Relaxed crystal structures

SrB2O4 (Pbcn), relaxed in r2SCAN0:
{"group": "Pbcn", "cell": {"a": 11.978, "b": 4.319, "c": 6.583}, "sites": [["Sr", "4c", 0, 0.2624, 0.25], ["B", "8d", 0.1943, 0.8312, 0.1256], ["O", "8d", 0.0911, 0.7371, 0.0937], ["O", "8d", 0.2114, 0.15, 0.1467]]}

SrSi(BO3)2 (R-3), relaxed in r2SCAN:
{"group": "R-3", "cell": {"a": 4.686, "c": 16.057}, "sites": [["Sr", "3a", 0, 0, 0], ["Si", "3b", 0, 0, 0.5], ["B", "6c", 0, 0, 0.2268], ["O", "18f", 0.2464, -0.0769, 0.2318]]}

Sr4Hf3Si(BO3)8 (R-3), relaxed in r2SCAN:
{"group": "R-3", "cell": {"a": 9.886, "c": 16.479}, "sites": [["Sr", "3a", 0, 0, 0], ["Sr", "9e", 0.5, 0, 0], ["Si", "3b", 0, 0, 0.5], ["Hf", "9d", 0.5, 0, 0.5], ["B", "6c", 0, 0, 0.2425], ["B", "18f", 0.491, 0.5078, 0.2344], ["O", "18f", 0.8807, 0.0314, 0.2434], ["O", "18f", 0.3698, 0.5384, 0.2305], ["O", "18f", 0.4614, 0.3561, 0.2429], ["O", "18f", 0.6443, 0.624, 0.238]]}

SrB2O4 (Aea2), relaxed in r2SCAN:
{"group": "Aea2", "cell": {"a": 12.035, "b": 6.603, "c": 4.33}, "sites": [["Sr", "4a", 0, 0, 0.262], ["B", "8b", 0.1941, 0.8748, 0.8368], ["O", "8b", 0.0909, 0.8445, 0.7418], ["O", "8b", 0.211, 0.8946, 0.1572]]}

SrB2O4 (C2), relaxed in r2SCAN:
{"group": "C2", "cell": {"a": 6.568, "b": 4.321, "c": 6.285, "beta": 105.83}, "sites": [["Sr", "2a", 0, 0.262, 0], ["B", "4c", 0.2331, 0.841, 0.3882], ["O", "4c", 0.201, 0.7446, 0.1817], ["O", "4c", 0.2252, 0.1625, 0.4209]]}

Sr3CaB8O16 (P2), relaxed in r2SCAN:
{"group": "P2", "cell": {"a": 11.936, "b": 4.313, "c": 6.497, "beta": 89.99}, "sites": [["Ca", "1a", 0, 0.2745, 0], ["Sr", "1b", 0, 0.7688, 0.5], ["Sr", "1c", 0.5, 0.7597, 0], ["Sr", "1d", 0.5, 0.2603, 0.5], ["B", "2e", 0.1892, 0.835, 0.8818], ["B", "2e", 0.1912, 0.3393, 0.3649], ["B", "2e", 0.3016, 0.3365, 0.8786], ["B", "2e", 0.304, 0.8382, 0.3724], ["O", "2e", 0.0858, 0.7352, 0.8532], ["O", "2e", 0.0875, 0.2454, 0.3274], ["O", "2e", 0.4055, 0.2397, 0.8465], ["O", "2e", 0.4083, 0.7417, 0.3469], ["O", "2e", 0.205, 0.158, 0.895], ["O", "2e", 0.2081, 0.6592, 0.3932], ["O", "2e", 0.2857, 0.6575, 0.9034], ["O", "2e", 0.2868, 0.1598, 0.3863]]}

Sr3CaB8O16 (Pba2), relaxed in r2SCAN:
{"group": "Pba2", "cell": {"a": 11.963, "b": 6.481, "c": 8.623}, "sites": [["Ca", "2a", 0, 0, 0.1328], ["Sr", "2a", 0, 0, 0.6306], ["Sr", "2b", 0, 0.5, 0.3792], ["Sr", "2b", 0, 0.5, 0.8829], ["B", "4c", 0.1934, 0.8743, 0.4151], ["B", "4c", 0.1925, 0.8799, 0.9203], ["B", "4c", 0.1929, 0.3656, 0.1684], ["B", "4c", 0.1961, 0.3772, 0.668], ["O", "4c", 0.0901, 0.8515, 0.3629], ["O", "4c", 0.0881, 0.8509, 0.8755], ["O", "4c", 0.0896, 0.3267, 0.1202], ["O", "4c", 0.0921, 0.3479, 0.621], ["O", "4c", 0.2116, 0.8935, 0.0805], ["O", "4c", 0.208, 0.8878, 0.577], ["O", "4c", 0.209, 0.3892, 0.329], ["O", "4c", 0.2132, 0.4045, 0.828]]}

SrS2O6 (R-3m), relaxed in r2SCAN:
{"group": "R-3m", "cell": {"a": 7.123, "c": 8.473}, "sites": [["Sr", "3a", 0, 0, 0], ["S", "6c", 0, 0, 0.6269], ["O", "18h", 0.1129, -0.1129, 0.6752]]}

Sr3CaB8O16 (P-1), relaxed in r2SCAN:
{"group": "P-1", "cell": {"a": 8.701, "b": 14.121, "c": 5.072, "alpha": 90.1, "beta": 89.94, "gamma": 90.84}, "sites": [["Ca", "2i", 0.3873, 0.1397, 0.1241], ["Sr", "2i", 0.1137, 0.3565, 0.1258], ["Sr", "2i", 0.6166, 0.6409, 0.3738], ["Sr", "2i", 0.888, 0.8647, 0.3743], ["B", "2i", 0.533, 0.1389, 0.6262], ["B", "2i", 0.9543, 0.3608, 0.6271], ["B", "2i", 0.4559, 0.6438, 0.8726], ["B", "2i", 0.0491, 0.8668, 0.8736], ["B", "2i", 0.7326, 0.0529, 0.373], ["B", "2i", 0.7517, 0.4442, 0.3753], ["B", "2i", 0.2537, 0.5559, 0.1242], ["B", "2i", 0.2612, 0.9458, 0.126], ["O", "2i", 0.3949, 0.1825, 0.6274], ["O", "2i", 0.0913, 0.3149, 0.6274], ["O", "2i", 0.5948, 0.6904, 0.8716], ["O", "2i", 0.9065, 0.8244, 0.8719], ["O", "2i", 0.7227, 0.9957, 0.1212], ["O", "2i", 0.758, 0.5022, 0.1256], ["O", "2i", 0.2616, 0.4981, 0.3738], ["O", "2i", 0.259, 0.0042, 0.3747], ["O", "2i", 0.5988, 0.1143, 0.39], ["O", "2i", 0.8894, 0.3868, 0.3929], ["O", "2i", 0.3903, 0.617, 0.1065], ["O", "2i", 0.1186, 0.8895, 0.108], ["O", "2i", 0.879, 0.1085, 0.3577], ["O", "2i", 0.6134, 0.3823, 0.3589], ["O", "2i", 0.1143, 0.6142, 0.1408], ["O", "2i", 0.3966, 0.8834, 0.1411]]}

SrB2O4 (Pccn), relaxed in r2SCAN:
{"group": "Pccn", "cell": {"a": 8.781, "b": 14.283, "c": 5.092}, "sites": [["Sr", "8e", 0.3862, 0.1395, 0.1263], ["B", "8e", 0.5447, 0.1384, 0.6272], ["B", "8e", 0.7474, 0.0554, 0.3752], ["O", "8e", 0.4064, 0.1824, 0.6279], ["O", "8e", 0.7402, 0.9983, 0.1252], ["O", "8e", 0.6113, 0.114, 0.3936], ["O", "8e", 0.8861, 0.1141, 0.3583]]}

SrB2O4 (Pccn), relaxed in r2SCAN0:
{"group": "Pccn", "cell": {"a": 8.75, "b": 14.228, "c": 5.065}, "sites": [["Sr", "8e", 0.3862, 0.1393, 0.1264], ["B", "8e", 0.545, 0.1384, 0.6273], ["B", "8e", 0.7475, 0.0556, 0.3753], ["O", "8e", 0.4067, 0.1821, 0.6281], ["O", "8e", 0.7403, 0.9988, 0.1253], ["O", "8e", 0.6114, 0.1139, 0.3939], ["O", "8e", 0.8858, 0.114, 0.3582]]}
